Relaxed surfaces of Si3V2As (P4/nmm)

Miller indices refer to the conventional cell with roughly a = 3.2 Å, c = 15.5 Å. A slab's termination, or an adsorbate's site, needn't be the most stable one. Unless it was free, the lattice is the bulk crystal's, which may come from another functional.

A (001) slab (2 As, 6 Si and 4 V atoms), relaxed in RPBE:
12
Lattice="3.21 0 0 0 3.21 0 0 0 28.6573" pbc="T T F"
As 2.407 2.407 7.221
V 0.802 0.802 8.481
Si 2.407 2.407 9.816
Si 0.802 0.802 11.109
V 2.407 2.407 12.381
Si 0.802 0.802 13.668
Si 2.407 2.407 14.989
V 0.802 0.802 16.277
Si 2.407 2.407 17.548
Si 0.802 0.802 18.841
V 2.407 2.407 20.176
As 0.802 0.802 21.436

A (001) slab with H added as an adsorbate (8 As, 1 H, 24 Si and 16 V atoms), relaxed in RPBE with the first 24 atoms held:
49
Lattice="6.42 0 0 0 6.42 0 0 0 28.6573" pbc="T T F"
As 2.407 2.407 5.971
As 5.617 2.407 5.971
As 2.407 5.617 5.971
As 5.617 5.617 5.971
V 0.802 0.802 7.231
V 4.012 0.802 7.231
V 0.802 4.012 7.231
V 4.012 4.012 7.231
Si 2.407 2.407 8.566
Si 5.617 2.407 8.566
Si 2.407 5.617 8.566
Si 5.617 5.617 8.566
Si 0.802 0.802 9.859
Si 4.012 0.802 9.859
Si 0.802 4.012 9.859
Si 4.012 4.012 9.859
V 2.407 2.407 11.131
V 5.617 2.407 11.131
V 2.407 5.617 11.131
V 5.617 5.617 11.131
Si 0.802 0.802 12.418
Si 4.012 0.802 12.418
Si 0.802 4.012 12.418
Si 4.012 4.012 12.418
Si 2.407 2.407 13.736
Si 5.618 2.407 13.736
Si 2.407 5.618 13.736
Si 5.618 5.618 13.736
V 0.802 0.802 15.021
V 4.012 0.802 15.028
V 0.802 4.012 15.028
V 4.012 4.012 15.034
Si 2.408 2.408 16.295
Si 5.617 2.408 16.295
Si 2.408 5.617 16.295
Si 5.617 5.617 16.295
Si 0.802 0.802 17.522
Si 4.012 0.802 17.607
Si 0.802 4.012 17.607
Si 4.012 4.012 17.576
V 2.393 2.393 18.932
V 5.632 2.393 18.932
V 2.393 5.632 18.932
V 5.632 5.632 18.932
As 4.012 4.012 20.108
As 0.802 0.802 20.202
As 4.012 0.802 20.251
As 0.802 4.012 20.251
H 0.802 0.802 21.752

A (001) slab with H added as an adsorbate (8 As, 1 H, 24 Si and 16 V atoms), relaxed in RPBE with the first 24 atoms held:
49
Lattice="6.42 0 0 0 6.42 0 0 0 28.6573" pbc="T T F"
As 2.407 2.407 5.971
As 5.617 2.407 5.971
As 2.407 5.617 5.971
As 5.617 5.617 5.971
V 0.802 0.802 7.231
V 4.012 0.802 7.231
V 0.802 4.012 7.231
V 4.012 4.012 7.231
Si 2.407 2.407 8.566
Si 5.617 2.407 8.566
Si 2.407 5.617 8.566
Si 5.617 5.617 8.566
Si 0.802 0.802 9.859
Si 4.012 0.802 9.859
Si 0.802 4.012 9.859
Si 4.012 4.012 9.859
V 2.407 2.407 11.131
V 5.617 2.407 11.131
V 2.407 5.617 11.131
V 5.617 5.617 11.131
Si 0.802 0.802 12.418
Si 4.012 0.802 12.418
Si 0.802 4.012 12.418
Si 4.012 4.012 12.418
Si 2.407 2.407 13.733
Si 5.617 2.407 13.738
Si 2.407 5.617 13.738
Si 5.617 5.617 13.74
V 0.806 0.806 15.026
V 4.009 0.806 15.026
V 0.806 4.009 15.026
V 4.009 4.009 15.026
Si 2.407 2.407 16.295
Si 5.617 2.407 16.302
Si 2.407 5.617 16.302
Si 5.617 5.617 16.303
Si 0.803 0.803 17.6
Si 4.012 0.803 17.6
Si 0.803 4.012 17.6
Si 4.012 4.012 17.6
V 5.617 5.617 18.872
V 2.407 2.407 18.96
V 5.617 2.407 18.972
V 2.407 5.617 18.972
As 0.794 0.794 20.199
As 4.021 0.794 20.199
As 0.794 4.021 20.199
As 4.021 4.021 20.199
H 2.407 2.407 20.655

A (001) slab with OH added as an adsorbate (8 As, 1 H, 1 O, 24 Si and 16 V atoms), relaxed in RPBE with the first 24 atoms held:
50
Lattice="6.42 0 0 0 6.42 0 0 0 28.6573" pbc="T T F"
As 2.407 2.407 5.971
As 5.617 2.407 5.971
As 2.407 5.617 5.971
As 5.617 5.617 5.971
V 0.802 0.802 7.231
V 4.012 0.802 7.231
V 0.802 4.012 7.231
V 4.012 4.012 7.231
Si 2.407 2.407 8.566
Si 5.617 2.407 8.566
Si 2.407 5.617 8.566
Si 5.617 5.617 8.566
Si 0.802 0.802 9.859
Si 4.012 0.802 9.859
Si 0.802 4.012 9.859
Si 4.012 4.012 9.859
V 2.407 2.407 11.131
V 5.617 2.407 11.131
V 2.407 5.617 11.131
V 5.617 5.617 11.131
Si 0.802 0.802 12.418
Si 4.012 0.802 12.418
Si 0.802 4.012 12.418
Si 4.012 4.012 12.418
Si 2.407 2.407 13.737
Si 5.618 2.407 13.736
Si 2.407 5.618 13.737
Si 5.618 5.618 13.736
V 0.802 0.802 15.024
V 4.012 0.803 15.026
V 0.801 4.013 15.028
V 4.013 4.013 15.033
Si 2.409 2.409 16.296
Si 5.616 2.408 16.297
Si 2.409 5.616 16.296
Si 5.616 5.617 16.297
Si 0.804 0.803 17.525
Si 4.011 0.803 17.608
Si 0.803 4.012 17.607
Si 4.012 4.012 17.577
V 2.395 2.395 18.929
V 5.627 2.395 18.93
V 2.397 5.628 18.927
V 5.628 5.632 18.933
As 4.013 4.012 20.109
As 0.8 0.802 20.161
As 0.801 4.013 20.241
As 4.011 0.802 20.256
O 0.709 0.797 22.025
H 1.62 0.854 22.367
